Relaxed surfaces of CaCu3Ti4O12 (Im-3)

Miller indices refer to the conventional cell with roughly a = 7.4 Å. A slab's termination, or an adsorbate's site, needn't be the most stable one. Unless it was free, the lattice is the bulk crystal's, which may come from another functional.

A (100) slab (2 Ca, 6 Cu, 24 O and 8 Ti atoms), relaxed in r2SCAN:
40
Lattice="7.3868 0 0 0 7.3868 0 0 0 22.4068" pbc="T T F"
Ti 5.596 1.522 6.509
Ti 1.773 5.843 6.523
O 3.87 1.489 6.567
O 3.502 5.82 6.573
O 1.309 0.088 6.721
O 6.129 7.294 6.686
Cu 3.679 7.379 7.946
O 5.96 2.407 8.038
Cu 7.376 3.696 8.138
O 1.4 4.99 8.065
Cu 0.006 0.005 8.151
O 1.393 2.449 8.152
Ca 3.687 3.707 8.181
O 5.977 4.949 8.157
O 3.676 1.456 9.3
O 3.694 5.941 9.31
O 1.291 0 9.6
O 6.084 0.01 9.579
Ti 1.775 1.883 9.781
Ti 5.595 5.519 9.783
Ti 5.465 1.821 10.119
Ti 1.897 5.573 10.141
O 2.387 3.693 10.331
O 4.982 3.701 10.316
O 7.369 2.251 10.603
O 7.385 5.148 10.614
Ca 7.372 0.013 11.736
O 5.094 1.248 11.747
Cu 3.688 0.003 11.775
Cu 3.692 3.692 11.761
O 2.283 6.144 11.767
O 2.281 1.301 11.86
O 5.1 6.096 11.86
Cu 7.373 3.697 11.967
O 4.995 3.593 13.187
O 2.425 3.788 13.226
O 0.184 2.175 13.337
Ti 1.912 2.168 13.395
Ti 5.467 5.221 13.393
O 7.193 5.231 13.351

A (100) slab with H added as an adsorbate (2 Ca, 6 Cu, 1 H, 24 O and 8 Ti atoms, net moment 0.9 μB), relaxed in r2SCAN with the first 14 atoms held:
41
Lattice="7.3868 0 0 0 7.3868 0 0 0 22.4068" pbc="T T F"
Ti 5.596 1.522 6.509
Ti 1.773 5.843 6.523
O 3.87 1.489 6.567
O 3.502 5.82 6.573
O 1.309 0.088 6.721
O 6.129 7.294 6.686
Cu 3.679 7.379 7.946
O 5.96 2.407 8.038
Cu 7.376 3.696 8.138
O 1.4 4.99 8.065
Cu 0.006 0.005 8.151
O 1.393 2.449 8.152
Ca 3.687 3.707 8.181
O 5.977 4.949 8.157
O 3.686 1.461 9.323
O 3.702 5.935 9.305
O 1.296 0.017 9.585
O 6.08 0.01 9.592
Ti 1.774 1.885 9.779
Ti 5.597 5.514 9.786
Ti 5.478 1.811 10.126
Ti 1.911 5.6 10.121
O 2.381 3.707 10.309
O 4.987 3.69 10.35
O 7.369 2.25 10.576
O 0.01 5.189 10.581
Cu 3.648 3.687 11.743
O 2.275 6.171 11.748
Ca 0.012 7.385 11.746
Cu 3.694 0.012 11.846
O 5.139 1.244 11.796
O 2.257 1.318 11.901
Cu 0.085 3.743 11.923
O 5.058 6.025 11.88
H 5.409 2.612 13.091
O 2.327 3.833 13.133
O 0.122 2.193 13.33
O 4.873 3.394 13.344
O 7.162 5.217 13.325
Ti 1.858 2.205 13.412
Ti 5.46 5.188 13.411

A (100) slab with H added as an adsorbate (2 Ca, 6 Cu, 1 H, 24 O and 8 Ti atoms, net moment 1 μB), relaxed in r2SCAN with the first 14 atoms held:
41
Lattice="7.3868 0 0 0 7.3868 0 0 0 22.4068" pbc="T T F"
Ti 5.596 1.522 6.509
Ti 1.773 5.843 6.523
O 3.87 1.489 6.567
O 3.502 5.82 6.573
O 1.309 0.088 6.721
O 6.129 7.294 6.686
Cu 3.679 7.379 7.946
O 5.96 2.407 8.038
Cu 7.376 3.696 8.138
O 1.4 4.99 8.065
Cu 0.006 0.005 8.151
O 1.393 2.449 8.152
Ca 3.687 3.707 8.181
O 5.977 4.949 8.157
O 3.669 1.483 9.312
O 3.629 5.914 9.336
O 6.003 0.026 9.453
O 1.346 7.382 9.516
Ti 5.51 5.598 9.75
Ti 1.771 1.785 9.763
Ti 5.518 1.736 10.083
O 5.065 3.658 10.216
Ti 1.795 5.652 10.298
O 0.011 2.107 10.609
O 7.327 5.401 10.629
O 2.278 3.695 10.694
Cu 6.89 3.762 11.52
Cu 3.624 0.059 11.845
O 5.093 1.259 11.759
Cu 4.075 3.493 11.79
O 4.886 6.018 11.772
O 2.331 1.431 11.886
O 2.12 6.265 11.918
Ca 7.103 0.036 12.432
Ti 1.701 2.947 12.539
O 5.7 3.775 13.039
O 3.026 3.869 13.36
Ti 4.841 5.284 13.467
O 0.376 2.098 13.602
H 6.954 2.594 13.824
O 5.957 6.346 14.19

A (100) slab (2 Ca, 6 Cu, 24 O and 8 Ti atoms), relaxed in r2SCAN with the first 14 atoms held:
40
Lattice="7.3868 0 0 0 7.3868 0 0 0 22.4068" pbc="T T F"
Ti 5.596 1.522 6.509
Ti 1.773 5.843 6.523
O 3.87 1.489 6.567
O 3.502 5.82 6.573
O 1.309 0.088 6.721
O 6.129 7.294 6.686
Cu 3.679 7.379 7.946
O 5.96 2.407 8.038
Cu 7.376 3.696 8.138
O 1.4 4.99 8.065
Cu 0.006 0.005 8.151
O 1.393 2.449 8.152
Ca 3.687 3.707 8.181
O 5.977 4.949 8.157
O 3.674 1.466 9.281
O 3.675 5.917 9.284
O 1.316 0.003 9.545
O 6.03 0.011 9.538
Ti 1.688 1.84 9.823
Ti 5.63 5.494 9.829
Ti 5.454 1.847 10.019
Ti 1.963 5.68 10.081
O 5.007 3.644 10.258
O 2.288 3.695 10.54
O 0.031 5.278 10.554
O 7.335 2.092 10.669
O 2.366 1.331 11.743
O 5.043 6.036 11.744
O 4.985 1.428 11.837
O 2.236 6.137 11.782
Cu 3.685 7.378 11.804
Ca 0.083 0.018 11.925
Cu 0.773 4.12 11.893
Ti 3.14 3.003 12.226
Cu 5.942 2.816 12.645
O 6.863 4.309 13.187
O 1.856 3.421 13.253
O 4.42 3.672 13.428
Ti 5.478 5.462 13.421
O 6.311 6.864 13.929
